Relaxed structures: Pm-3m Ni3Si(111) on P63/mmc BN(0001)

1 cell of Ni3Si(111) on 4 of BN(0001), with [01-1] along [11-20]; the film is strained by +2.3% and +2.3% in the plane and −1.3% along its normal. The learned potential PET-MAD placed the film on the substrate, for up to three pairs of terminations. DFT then relaxed up to 6 Å on each side of the interface, with the rest of the substrate held and the rest of the film rigid, and the same atoms of each slab alone.

The interface (24 B, 24 N, 18 Ni and 6 Si atoms), relaxed in r2SCAN+rVV10:
72
Lattice="5.0046 0 0 -2.5023 4.3341 0 0 0 43.2" pbc="T T F"
N 1.268 0.723 7.263
N 3.77 0.723 7.263
B 0.017 1.445 7.264
B 2.519 1.445 7.264
N 0.016 2.89 7.263
N 2.519 2.89 7.263
B -1.234 3.612 7.264
B 1.268 3.612 7.264
B 1.242 0.713 10.587
B 3.744 0.713 10.587
N -0.01 1.436 10.586
N 2.493 1.436 10.586
B -0.01 2.88 10.587
B 2.493 2.88 10.587
N -1.261 3.603 10.586
N 1.241 3.603 10.586
N 1.251 0.722 13.955
N 3.753 0.722 13.955
B 0 1.445 13.955
B 2.502 1.445 13.955
N 0 2.889 13.955
N 2.502 2.889 13.955
B -1.251 3.612 13.955
B 1.251 3.612 13.955
B 1.251 0.722 17.191
B 3.753 0.722 17.191
N 0 1.445 17.191
N 2.502 1.445 17.191
B 0 2.889 17.191
B 2.502 2.889 17.191
N -1.251 3.612 17.191
N 1.251 3.612 17.191
N 1.232 0.733 20.514
N 3.736 0.733 20.51
B -0.018 1.456 20.511
B 2.485 1.454 20.511
N -0.019 2.901 20.51
N 2.484 2.898 20.51
B -1.27 3.623 20.511
B 1.233 3.622 20.515
N 1.219 3.631 23.576
B 3.721 0.734 23.747
B -0.025 2.913 23.747
B 2.464 2.913 23.746
N -0.035 1.466 23.784
N 2.473 1.466 23.783
N -1.283 3.629 23.783
B 1.219 0.743 23.923
Ni -0.031 1.466 26.002
Ni 2.465 1.463 26.003
Ni -1.286 3.638 26.002
Si 1.216 3.635 26.316
Si 1.22 0.743 27.98
Ni 3.724 0.778 28.034
Ni -0.063 2.893 28.033
Ni 2.497 2.893 28.034
Ni 2.468 0.022 29.97
Ni 4.977 0.021 29.973
Ni 1.217 2.182 29.972
Si 3.722 2.188 30.054
Si 1.219 3.634 31.944
Ni -0.03 1.461 31.958
Ni 2.469 1.464 31.956
Ni -1.281 3.633 31.958
Si 1.221 0.747 33.935
Ni 3.716 0.737 33.899
Ni -0.032 2.906 33.904
Ni 2.466 2.912 33.899
Ni -0.01 0.034 35.842
Ni 2.45 0.034 35.848
Ni 1.219 2.167 35.848
Si 3.717 2.185 35.831

The strained slab of Pm-3m Ni3Si(111) alone (18 Ni and 6 Si atoms), relaxed in r2SCAN+rVV10:
24
Lattice="5.0046 0 0 -2.5023 4.3341 0 0 0 23.04" pbc="T T F"
Ni -0.014 1.455 6.637
Ni 2.456 1.457 6.631
Ni -1.284 3.649 6.631
Si 1.217 3.634 6.639
Si 1.216 0.746 8.551
Ni 3.717 0.752 8.578
Ni -0.043 2.909 8.577
Ni 2.471 2.91 8.576
Ni 2.463 0.024 10.53
Ni 4.971 0.026 10.531
Ni 1.212 2.186 10.531
Si 3.716 2.192 10.549
Ni -0.038 1.466 12.503
Ni 2.462 1.469 12.5
Ni -1.288 3.637 12.503
Si 1.211 3.639 12.488
Ni 3.708 0.741 14.444
Ni -0.039 2.911 14.449
Ni 2.458 2.916 14.443
Si 1.214 0.751 14.48
Ni -0.017 0.038 16.387
Ni 2.443 0.039 16.392
Ni 1.211 2.172 16.393
Si 3.709 2.189 16.376
